Relaxed crystal structures

MoSbS4 (P63/mmc), relaxed in r2SCAN+rVV10:
{"group": "P6_3/mmc", "cell": {"a": 3.4, "c": 24.7}, "sites": [["Mo", "2b", 0, 0, 0.25], ["Sb", "2a", 0, 0, 0], ["S", "4f", "1/3", "2/3", 0.067], ["S", "4f", "1/3", "2/3", 0.6897]]}

MoSbS4 (P1), relaxed in r2SCAN+rVV10:
{"group": "P1", "cell": {"a": 5.57, "b": 6.324, "c": 15.915, "alpha": 84.21, "beta": 97.96, "gamma": 90.01}, "sites": [["Mo", "1a", 0, 0.03, 0], ["Mo", "1a", -0.0003, 0.5302, 0.0001], ["Mo", "1a", 0.4994, 0.2805, -0.0007], ["Mo", "1a", 0.5002, 0.7798, 0.0007], ["S", "1a", 0.3719, 0.006, 0.0988], ["S", "1a", 0.3709, 0.5036, 0.0991], ["S", "1a", 0.8703, 0.2553, 0.0988], ["S", "1a", 0.8727, 0.755, 0.0991], ["S", "1a", 0.2937, 0.0541, 0.9012], ["S", "1a", 0.2925, 0.5567, 0.9012], ["S", "1a", 0.7941, 0.3055, 0.901], ["S", "1a", 0.7922, 0.8046, 0.9013], ["Sb", "1a", 0.277, 0.0309, 0.6584], ["Sb", "1a", 0.7694, 0.4447, 0.6569], ["Sb", "1a", 0.7309, 1.0291, 0.3396], ["Sb", "1a", 0.2385, 0.6178, 0.3435], ["S", "1a", 0.1617, 0.1323, 0.5041], ["S", "1a", 0.6178, 0.3969, 0.5064], ["S", "1a", 0.8529, 0.9319, 0.4939], ["S", "1a", 0.4024, 0.6737, 0.4923], ["S", "1a", 0.8708, 0.0699, 0.7005], ["S", "1a", 0.37, 0.385, 0.7036], ["S", "1a", 0.1353, 0.9913, 0.2967], ["S", "1a", 0.6348, 0.6749, 0.2942]]}

MoSbS4 (P3), relaxed in r2SCAN+rVV10:
{"group": "P3", "cell": {"a": 6.389, "c": 42.942}, "sites": [["Mo", "1a", 0, 0, 0], ["Mo", "3d", 0.5, 0, 0], ["S", "1c", "2/3", "1/3", 0.0361], ["S", "3d", 0.1667, 0.3333, 0.0361], ["S", "1c", "2/3", "1/3", 0.9639], ["S", "3d", 0.1667, 0.3333, 0.9639], ["Mo", "1c", "2/3", "1/3", 0.1444], ["Mo", "3d", 0.1673, 0.3332, 0.1444], ["S", "1a", 0, 0, 0.1083], ["S", "3d", 0.4994, 0, 0.1083], ["S", "1a", 0, 0, 0.1805], ["S", "3d", 0.4985, -0.0001, 0.1804], ["Mo", "1c", "2/3", "1/3", 0.8556], ["Mo", "3d", 0.166, 0.3332, 0.8557], ["S", "1a", 0, 0, 0.8917], ["S", "3d", 0.5005, 0.0001, 0.8917], ["S", "1a", 0, 0, 0.8195], ["S", "3d", 0.5012, -0.0003, 0.8196], ["Sb", "1a", 0, 0, 0.2913], ["Sb", "1b", "1/3", "2/3", 0.2909], ["Sb", "1c", "2/3", "1/3", 0.2909], ["S", "3d", 0.3109, -0.009, 0.327], ["S", "3d", 0.6896, 0.0038, 0.2551], ["Sb", "1a", 0, 0, 0.4299], ["Sb", "1b", "1/3", "2/3", 0.4299], ["Sb", "1c", "2/3", "1/3", 0.43], ["S", "3d", 0.3541, 0.0143, 0.4659], ["S", "3d", 0.6603, 0.0147, 0.394], ["Sb", "1a", 0, 0, 0.5689], ["Sb", "1b", "1/3", "2/3", 0.5692], ["Sb", "1c", "2/3", "1/3", 0.5692], ["S", "3d", 0.3127, -0.0041, 0.6051], ["S", "3d", 0.6816, -0.0047, 0.5332], ["Sb", "1a", 0, 0, 0.7076], ["Sb", "1b", "1/3", "2/3", 0.7079], ["Sb", "1c", "2/3", "1/3", 0.7079], ["S", "3d", 0.3407, 0.0322, 0.7437], ["S", "3d", 0.6509, 0.0108, 0.6718]]}

SbS2 (C2/m), no spin, relaxed in r2SCAN+rVV10:
{"group": "C2/m", "cell": {"a": 10.095, "b": 3.624, "c": 10.455, "beta": 126.2}, "sites": [["Sb", "4i", 0.3459, 0, 0.2619], ["S", "4i", 0.0934, 0, 0.9857], ["S", "4i", 0.7582, 0, 0.3589]]}

SbS2 (C2/m), no spin, relaxed in r2SCAN+rVV10:
{"group": "C2/m", "cell": {"a": 14.973, "b": 3.886, "c": 6.812, "beta": 130.25}, "sites": [["Sb", "4i", 0.185, 0, 0.1227], ["S", "4i", 0.155, 0, 0.7242], ["S", "4i", 0.5132, 0, 0.8675]]}

MoSbS4 (P-1), relaxed in r2SCAN+rVV10:
{"group": "P-1", "cell": {"a": 8.362, "b": 6.577, "c": 30.135, "alpha": 89.23, "beta": 108.54, "gamma": 76.57}, "sites": [["Mo", "2i", 0.1412, 0.2077, 0.1091], ["Mo", "2i", 0.1415, 0.7074, 0.1092], ["Mo", "2i", 0.4738, 0.3741, 0.109], ["Mo", "2i", 0.4754, 0.8745, 0.109], ["Mo", "2i", 0.8084, 0.5398, 0.109], ["Mo", "2i", 0.8075, 0.0415, 0.109], ["S", "2i", 0.1836, 0.4521, 0.0548], ["S", "2i", 0.1847, 0.9516, 0.055], ["S", "2i", 0.5178, 0.618, 0.0548], ["S", "2i", 0.5173, 0.1188, 0.0547], ["S", "2i", 0.8511, 0.785, 0.0549], ["S", "2i", 0.8512, 0.2848, 0.0548], ["S", "2i", 0.3167, 0.4059, 0.1636], ["S", "2i", 0.3181, 0.9061, 0.1632], ["S", "2i", 0.6503, 0.5717, 0.1629], ["S", "2i", 0.6503, 0.0737, 0.1635], ["S", "2i", 0.9828, 0.7401, 0.1633], ["S", "2i", 0.9842, 0.2381, 0.1635], ["Sb", "2i", 0.1986, 0.3111, 0.5422], ["Sb", "2i", 0.6945, 0.3289, 0.5446], ["S", "2i", 0.0964, 0.392, 0.4578], ["S", "2i", 0.5933, 0.392, 0.4589], ["S", "2i", 0.5111, 0.0375, 0.5337], ["S", "2i", 1.0166, 0.0347, 0.5341], ["Sb", "2i", 0.182, 0.301, 0.7288], ["Sb", "2i", 0.6913, 0.2572, 0.7286], ["S", "2i", 0.1066, 0.3197, 0.644], ["S", "2i", 0.5512, 0.3504, 0.6449], ["S", "2i", 0.5405, 0.9573, 0.7238], ["S", "2i", 0.9634, 1.0139, 0.7162], ["Sb", "2i", 0.7615, 0.6506, 0.6423], ["Sb", "2i", 0.2686, 0.6126, 0.6435], ["S", "2i", 0.9005, 0.5572, 0.7269], ["S", "2i", 0.3484, 0.5844, 0.7287], ["S", "2i", 0.4903, 0.8926, 0.655], ["S", "2i", -0.0819, 0.944, 0.6479]]}

MoSbS4 (P-1), relaxed in r2SCAN+rVV10:
{"group": "P-1", "cell": {"a": 6.105, "b": 7.293, "c": 5.805, "alpha": 93.22, "beta": 88.32, "gamma": 93.61}, "sites": [["Mo", "2i", 0.2042, 0.1001, -0.0034], ["Sb", "2i", 0.262, 0.6201, 0.0066], ["S", "2i", 0.5731, 0.1218, 0.2247], ["S", "2i", 0.6031, 0.6511, 0.2452], ["S", "2i", 0.0827, 0.8755, 0.2618], ["S", "2i", 0.0889, 0.3504, 0.2432]]}

MoSbS4 (P1), relaxed in r2SCAN+rVV10:
{"group": "P1", "cell": {"a": 8.474, "b": 6.378, "c": 31.942, "alpha": 95.15, "beta": 91.05, "gamma": 76.57}, "sites": [["Mo", "1a", 0.9444, 0.8889, 0.0965], ["Mo", "1a", 0.9448, 0.3893, 0.0966], ["Mo", "1a", 0.2774, 0.0567, 0.0968], ["Mo", "1a", 0.2782, 0.5567, 0.0967], ["Mo", "1a", 0.6117, 0.2223, 0.0966], ["Mo", "1a", 0.6108, 0.7233, 0.0963], ["Mo", "1a", 0.057, 0.0266, 0.9014], ["Mo", "1a", 0.0579, 0.5262, 0.9015], ["Mo", "1a", 0.3909, 0.1926, 0.9011], ["Mo", "1a", 0.3909, 0.6926, 0.9012], ["Mo", "1a", 0.7242, 0.3596, 0.9012], ["Mo", "1a", 0.7244, 0.8591, 0.9012], ["S", "1a", 0.0562, 0.0875, 0.0478], ["S", "1a", 0.0567, 0.587, 0.0478], ["S", "1a", 0.3895, 0.2544, 0.0479], ["S", "1a", 0.3887, 0.7552, 0.0478], ["S", "1a", 0.723, 0.4206, 0.0477], ["S", "1a", 0.7229, 0.9208, 0.0476], ["S", "1a", 0.0538, 0.1309, 0.1453], ["S", "1a", 0.0556, 0.6317, 0.1456], ["S", "1a", 0.3896, 0.299, 0.1454], ["S", "1a", 0.3887, 0.7994, 0.1456], ["S", "1a", 0.7216, 0.4664, 0.1451], ["S", "1a", 0.7218, 0.9632, 0.1452], ["S", "1a", 0.9457, 0.8282, 0.9502], ["S", "1a", 0.9456, 0.3285, 0.9503], ["S", "1a", 0.2794, -0.0053, 0.95], ["S", "1a", 0.28, 0.4943, 0.95], ["S", "1a", 0.6125, 0.1611, 0.9499], ["S", "1a", 0.6124, 0.6615, 0.95], ["S", "1a", 0.9475, 0.7831, 0.8525], ["S", "1a", 0.9472, 0.2853, 0.8528], ["S", "1a", 0.279, -0.0497, 0.8526], ["S", "1a", 0.2803, 0.4504, 0.8523], ["S", "1a", 0.614, 0.1166, 0.8524], ["S", "1a", 0.6137, 0.6172, 0.8522], ["Sb", "1a", 0.1863, 0.1848, 0.3087], ["Sb", "1a", 0.6895, 0.1824, 0.3081], ["Sb", "1a", 0.8477, 0.5885, 0.2521], ["Sb", "1a", 0.35, 0.5872, 0.253], ["S", "1a", 0.2167, 0.2775, 0.2377], ["S", "1a", 0.7139, 0.2796, 0.237], ["S", "1a", 0.9305, 0.4669, 0.3232], ["S", "1a", 0.4364, 0.4661, 0.3238], ["S", "1a", 0.0946, 0.8562, 0.2777], ["S", "1a", 0.5929, 0.8593, 0.2751], ["Sb", "1a", 0.1837, 0.7729, 0.4702], ["Sb", "1a", 0.6827, 0.7742, 0.47], ["Sb", "1a", 0.8438, 0.1779, 0.4161], ["Sb", "1a", 0.3431, 0.1775, 0.4159], ["S", "1a", 0.2058, -0.1278, 0.3989], ["S", "1a", 0.7052, -0.1256, 0.3988], ["S", "1a", 0.9296, 0.0539, 0.4868], ["S", "1a", 0.4286, 0.0555, 0.4866], ["S", "1a", 0.0875, 0.447, 0.4403], ["S", "1a", 0.588, 0.4475, 0.4399], ["Sb", "1a", 0.1796, 0.3647, 0.6337], ["Sb", "1a", 0.6868, 0.3562, 0.6308], ["Sb", "1a", 0.8405, 0.7635, 0.5772], ["Sb", "1a", 0.3418, 0.7627, 0.5785], ["S", "1a", 0.2009, 0.4588, 0.5621], ["S", "1a", 0.7008, 0.4612, 0.5596], ["S", "1a", 0.9157, 0.6418, 0.6489], ["S", "1a", 0.429, 0.6355, 0.6491], ["S", "1a", 0.088, 0.0311, 0.604], ["S", "1a", 0.5837, 0.0348, 0.598], ["S", "1a", 0.0117, 0.0625, 0.714], ["S", "1a", 0.1501, 0.2485, 0.748], ["S", "1a", 0.3631, 0.0244, 0.7546], ["S", "1a", 0.5086, 0.0811, 0.7082], ["S", "1a", 0.6398, 0.2759, 0.7411], ["S", "1a", 0.8405, 0.0461, 0.757]]}

MoSbS4 (P3), relaxed in r2SCAN+rVV10:
{"group": "P3", "cell": {"a": 6.375, "c": 44.349}, "sites": [["Mo", "1a", 0, 0, 0], ["Mo", "3d", 0.5, 0, 0], ["S", "1c", "2/3", "1/3", 0.035], ["S", "3d", 0.1667, 0.3333, 0.035], ["S", "1c", "2/3", "1/3", 0.965], ["S", "3d", 0.1667, 0.3333, 0.965], ["Mo", "1c", "2/3", "1/3", 0.14], ["Mo", "3d", 0.1669, 0.3336, 0.1399], ["S", "1a", 0, 0, 0.1049], ["S", "3d", 0.5001, 0.0002, 0.105], ["S", "1a", 0, 0, 0.1746], ["S", "3d", 0.4999, 0, 0.175], ["Mo", "1c", "2/3", "1/3", 0.86], ["Mo", "3d", 0.1668, 0.3336, 0.8601], ["S", "1a", 0, 0, 0.8951], ["S", "3d", 0.5001, 0.0002, 0.895], ["S", "1a", 0, 0, 0.8254], ["S", "3d", 0.5001, 0, 0.825], ["S", "1a", 0, 0, 0.2489], ["S", "1b", "1/3", "2/3", 0.2486], ["S", "1c", "2/3", "1/3", 0.2486], ["Sb", "3d", 0.3336, 0.0001, 0.2836], ["S", "3d", 0.6667, 0.0003, 0.3184], ["S", "3d", 0.648, 0.9829, 0.398], ["Sb", "1a", 0, 0, 0.4328], ["Sb", "1b", "1/3", "2/3", 0.4328], ["Sb", "1c", "2/3", "1/3", 0.4329], ["S", "3d", 0.3245, -0.0226, 0.4677], ["S", "3d", 0.6754, 0.0226, 0.5323], ["Sb", "1a", 0, 0, 0.5672], ["Sb", "1b", "1/3", "2/3", 0.5671], ["Sb", "1c", "2/3", "1/3", 0.5672], ["S", "3d", 0.352, 0.0171, 0.602], ["S", "3d", 0.3333, 0.9997, 0.6816], ["Sb", "3d", 0.6664, -0.0001, 0.7164], ["S", "1a", 0, 0, 0.7511], ["S", "1b", "1/3", "2/3", 0.7514], ["S", "1c", "2/3", "1/3", 0.7514]]}

MoSbS4 (P1), relaxed in r2SCAN+rVV10:
{"group": "P1", "cell": {"a": 5.508, "b": 6.52, "c": 42.758, "alpha": 88.47, "beta": 91.03, "gamma": 90.65}, "sites": [["Mo", "1a", 0, 0.25, 0], ["Mo", "1a", 0, 0.75, 0], ["Mo", "1a", 0.5, 0, 0], ["Mo", "1a", 0.5, 0.5, 0], ["Mo", "1a", 0.35, 0.2257, 0.1447], ["Mo", "1a", 0.3508, 0.7256, 0.1446], ["Mo", "1a", 0.8514, -0.0241, 0.1446], ["Mo", "1a", 0.8511, 0.4756, 0.1447], ["Mo", "1a", 0.3117, 0.2761, 0.8554], ["Mo", "1a", 0.3103, 0.7759, 0.8554], ["Mo", "1a", 0.8114, 0.0257, 0.8553], ["Mo", "1a", 0.8117, 0.5259, 0.8554], ["S", "1a", 0.3396, 0.2433, 0.0361], ["S", "1a", 0.3396, 0.7433, 0.0361], ["S", "1a", 0.8396, -0.0067, 0.0361], ["S", "1a", 0.8396, 0.4933, 0.0361], ["S", "1a", 0.3297, 0.2558, 0.9639], ["S", "1a", 0.3297, 0.7558, 0.9639], ["S", "1a", 0.8297, 0.0058, 0.9639], ["S", "1a", 0.8297, 0.5058, 0.9639], ["S", "1a", 0.0114, 0.2326, 0.1086], ["S", "1a", 0.0112, 0.7323, 0.1085], ["S", "1a", 0.5112, -0.0174, 0.1086], ["S", "1a", 0.5112, 0.4821, 0.1086], ["S", "1a", 0.0209, 0.2199, 0.1809], ["S", "1a", 0.0209, 0.7202, 0.1805], ["S", "1a", 0.5218, -0.03, 0.1807], ["S", "1a", 0.521, 0.4694, 0.1807], ["S", "1a", -0.0181, 0.2699, 0.8915], ["S", "1a", -0.0187, 0.77, 0.8914], ["S", "1a", 0.4816, 0.02, 0.8914], ["S", "1a", 0.4817, 0.5203, 0.8914], ["S", "1a", -0.0271, 0.2823, 0.8195], ["S", "1a", -0.0286, 0.7824, 0.8191], ["S", "1a", 0.471, 0.032, 0.8193], ["S", "1a", 0.4718, 0.5336, 0.8194], ["Sb", "1a", 0.721, 0.472, 0.3128], ["Sb", "1a", 0.3972, 0.7183, 0.2493], ["S", "1a", 0.2928, 0.5113, 0.2963], ["S", "1a", 0.8177, 0.6547, 0.2573], ["S", "1a", 0.7438, 0.1273, 0.2862], ["S", "1a", 0.3821, 0.0574, 0.2787], ["Sb", "1a", 0.4815, 0.6536, 0.404], ["Sb", "1a", 0.169, 0.8757, 0.3338], ["S", "1a", 0.0514, 0.6742, 0.3887], ["S", "1a", 0.5862, 0.8429, 0.3526], ["S", "1a", 0.5049, 0.3116, 0.3676], ["S", "1a", 0.1487, 0.2259, 0.3605], ["Sb", "1a", 0.2613, 0.8096, 0.4931], ["Sb", "1a", 0.9649, 0.0326, 0.4196], ["S", "1a", 0.8528, 0.8408, 0.4713], ["S", "1a", 0.3907, 0.0104, 0.4347], ["S", "1a", 0.2888, 0.4613, 0.4645], ["S", "1a", 0.935, 0.3748, 0.4559], ["Sb", "1a", 0.0281, 0.9749, 0.5806], ["Sb", "1a", 0.7318, 0.1982, 0.5071], ["S", "1a", 0.6023, 0.9973, 0.5656], ["S", "1a", 0.1402, 0.167, 0.5289], ["S", "1a", 0.058, 0.6329, 0.5444], ["S", "1a", 0.7042, 0.5464, 0.5357], ["Sb", "1a", 0.8241, 0.1321, 0.6664], ["Sb", "1a", 0.5114, 0.3539, 0.5962], ["S", "1a", 0.4067, 0.1647, 0.6477], ["S", "1a", 0.9415, 0.3334, 0.6115], ["S", "1a", 0.8442, 0.7818, 0.6397], ["S", "1a", 0.488, 0.6962, 0.6326], ["Sb", "1a", 0.5955, 0.2891, 0.7509], ["Sb", "1a", 0.2718, 0.5358, 0.6873], ["S", "1a", 0.175, 0.3529, 0.7429], ["S", "1a", 0.7001, 0.4966, 0.7039], ["S", "1a", 0.6105, 0.9498, 0.7216], ["S", "1a", 0.2488, 0.8803, 0.714]]}

MoSbS4 (P1), relaxed in r2SCAN+rVV10:
{"group": "P1", "cell": {"a": 8.366, "b": 8.286, "c": 17.498, "alpha": 84.7, "beta": 76.63, "gamma": 98.95}, "sites": [["Mo", "1a", 0, 0, 0], ["Mo", "1a", 0.3754, 0.1249, -0.0001], ["Mo", "1a", 0.7505, 0.2497, -0.0009], ["Mo", "1a", 0.1247, 0.3743, 0.0004], ["Mo", "1a", 0.5002, 0.5002, -0.0005], ["Mo", "1a", 0.8756, 0.6253, -0.0004], ["Mo", "1a", 0.2501, 0.75, 0.0003], ["Mo", "1a", 0.6251, 0.8749, -0.0011], ["S", "1a", 0.1197, 0.1403, 0.0928], ["S", "1a", 0.495, 0.2676, 0.0917], ["S", "1a", 0.8676, 0.391, 0.0926], ["S", "1a", 0.2436, 0.5159, 0.093], ["S", "1a", 0.6187, 0.6414, 0.0923], ["S", "1a", -0.0072, 0.7659, 0.0931], ["S", "1a", 0.3691, 0.8907, 0.0927], ["S", "1a", 0.7422, 0.0151, 0.0917], ["S", "1a", 0.2161, 0.1929, 0.9072], ["S", "1a", 0.5912, 0.3175, 0.9064], ["S", "1a", 0.967, 0.4427, 0.9067], ["S", "1a", 0.3395, 0.5664, 0.9077], ["S", "1a", 0.7164, 0.6915, 0.9068], ["S", "1a", 0.0926, 0.8182, 0.9077], ["S", "1a", 0.4652, 0.9432, 0.9069], ["S", "1a", 0.842, 0.0672, 0.9063], ["Sb", "1a", 0.1034, 0.3525, 0.3229], ["Sb", "1a", 0.5775, 0.2647, 0.3053], ["Sb", "1a", 0.7641, 0.9558, 0.3918], ["Sb", "1a", 0.2421, 0.8582, 0.3836], ["S", "1a", 0.9049, 0.5342, 0.38], ["S", "1a", 0.3214, 0.4588, 0.3961], ["S", "1a", 0.0266, 0.7553, 0.3088], ["S", "1a", 0.4368, 0.6771, 0.3211], ["S", "1a", -0.0113, 0.1344, 0.4358], ["S", "1a", 0.5297, 0.1182, 0.4376], ["S", "1a", 0.8225, 0.1146, 0.2625], ["S", "1a", 0.3521, 0.0729, 0.2695], ["Sb", "1a", 0.1419, 1.0061, 0.6158], ["Sb", "1a", 0.6216, 0.9152, 0.6052], ["Sb", "1a", 0.803, 0.6042, 0.6925], ["Sb", "1a", 0.2806, 0.5137, 0.6769], ["S", "1a", 0.9478, 0.1883, 0.6787], ["S", "1a", 0.3603, 0.1092, 0.6895], ["S", "1a", 0.0634, 0.4069, 0.6042], ["S", "1a", 0.4781, 0.3315, 0.6184], ["S", "1a", 0.0325, 0.7876, 0.7285], ["S", "1a", 0.5695, 0.7665, 0.7361], ["S", "1a", 0.8553, 0.7509, 0.56], ["S", "1a", 0.3968, 0.7309, 0.5637]]}

MoSbS4 (P-1), relaxed in r2SCAN+rVV10:
{"group": "P-1", "cell": {"a": 10.866, "b": 5.543, "c": 30.973, "alpha": 90.93, "beta": 89.2, "gamma": 119.83}, "sites": [["Mo", "2i", 0.9193, -0.0076, 0.3999], ["Mo", "2i", 0.4191, -0.0066, 0.3993], ["Mo", "2i", 0.0863, 0.6592, 0.3998], ["Mo", "2i", 0.5857, 0.6593, 0.3993], ["Mo", "2i", 0.2523, 0.3265, 0.3996], ["Mo", "2i", 0.753, 0.3264, 0.3993], ["S", "2i", 0.0855, -0.0041, 0.4501], ["S", "2i", 0.5854, -0.0039, 0.4494], ["S", "2i", 0.2527, 0.6636, 0.4499], ["S", "2i", 0.7512, 0.6611, 0.4497], ["S", "2i", 0.4187, 0.3295, 0.4497], ["S", "2i", 0.9182, 0.3287, 0.45], ["S", "2i", 0.0873, -0.0129, 0.3496], ["S", "2i", 0.5876, -0.0105, 0.3488], ["S", "2i", 0.254, 0.6561, 0.3492], ["S", "2i", 0.7547, 0.6569, 0.3492], ["S", "2i", 0.4196, 0.3225, 0.3492], ["S", "2i", 0.9222, 0.3217, 0.3497], ["Sb", "2i", 0.026, 0.1638, 0.0525], ["Sb", "2i", 0.3008, 0.9104, 0.0349], ["S", "2i", 0.0503, 0.3049, 0.9738], ["S", "2i", 0.2844, 0.3077, 0.0627], ["S", "2i", 0.3672, 0.1097, 0.9604], ["S", "2i", 0.5586, 0.1554, 0.0602], ["Sb", "2i", 0.5626, 0.2423, 0.2458], ["Sb", "2i", 0.8377, -0.0076, 0.2339], ["S", "2i", 0.5645, 0.3442, 0.1678], ["S", "2i", 0.8226, 0.4072, 0.2491], ["S", "2i", 0.8729, 0.0977, 0.1557], ["S", "2i", 0.0988, 0.2615, 0.2496], ["Sb", "2i", 0.4885, 0.8627, 0.1461], ["Sb", "2i", 0.2154, 0.1199, 0.1649], ["S", "2i", 0.4772, 0.7566, 0.2269], ["S", "2i", 0.2324, 0.7234, 0.1352], ["S", "2i", 0.1681, -0.0269, 0.2419], ["S", "2i", 0.959, 0.8476, 0.1388]]}

MoSbS4 (P21/c), relaxed in r2SCAN+rVV10:
{"group": "P2_1/c", "cell": {"a": 6.338, "b": 5.534, "c": 31.164, "beta": 98.18}, "sites": [["Mo", "4e", 0.1249, 0.1133, 0.2499], ["Mo", "4e", 0.3741, 0.6131, 0.2499], ["Sb", "4e", 0.1782, 0.6135, 0.4626], ["Sb", "4e", 0.4563, 0.1618, 0.4067], ["S", "4e", 0.0353, 0.6266, 0.5989], ["S", "4e", 0.0888, 0.0537, 0.6993], ["S", "4e", 0.1566, 0.5722, 0.0718], ["S", "4e", 0.1601, 0.0546, 0.8002], ["S", "4e", 0.3412, 0.5534, 0.6997], ["S", "4e", 0.36, 0.7314, 0.4019], ["S", "4e", 0.3807, 0.2323, 0.4811], ["S", "4e", 0.4107, 0.5537, 0.8001]]}

MoSbS4 (P-1), no spin, relaxed in r2SCAN+rVV10:
{"group": "P-1", "cell": {"a": 6.336, "b": 5.536, "c": 30.696, "alpha": 88.69, "beta": 90.46, "gamma": 90.24}, "sites": [["Mo", "2i", 0.3715, 0.4297, 0.3987], ["Mo", "2i", 0.8706, 0.4293, 0.3988], ["Mo", "2i", 0.1215, 0.9302, 0.3989], ["Mo", "2i", 0.6215, 0.9296, 0.3986], ["S", "2i", 0.6232, 0.5908, 0.4493], ["S", "2i", 0.1233, 0.5901, 0.4494], ["S", "2i", 0.3741, 0.0906, 0.4494], ["S", "2i", 0.8731, 0.0902, 0.4494], ["S", "2i", 0.6194, 0.6029, 0.3478], ["S", "2i", 0.1185, 0.6031, 0.3484], ["S", "2i", 0.3693, 0.1036, 0.3483], ["S", "2i", 0.8708, 0.1031, 0.3482], ["Sb", "2i", 0.8676, 0.1901, 0.1106], ["Sb", "2i", 0.1786, 0.747, 0.0536], ["S", "2i", 0.0949, 0.3131, 0.0498], ["S", "2i", 0.054, 0.8059, 0.1288], ["S", "2i", 0.6905, 0.9647, 0.0483], ["S", "2i", 0.5533, 0.6529, 0.0734], ["Sb", "2i", 0.4595, 0.954, 0.1848], ["Sb", "2i", 0.1455, 0.3978, 0.2414], ["S", "2i", 0.2406, 0.8272, 0.2463], ["S", "2i", 0.2702, 0.3376, 0.1666], ["S", "2i", 0.6336, 0.1851, 0.2467], ["S", "2i", 0.7732, 0.4912, 0.2198]]}
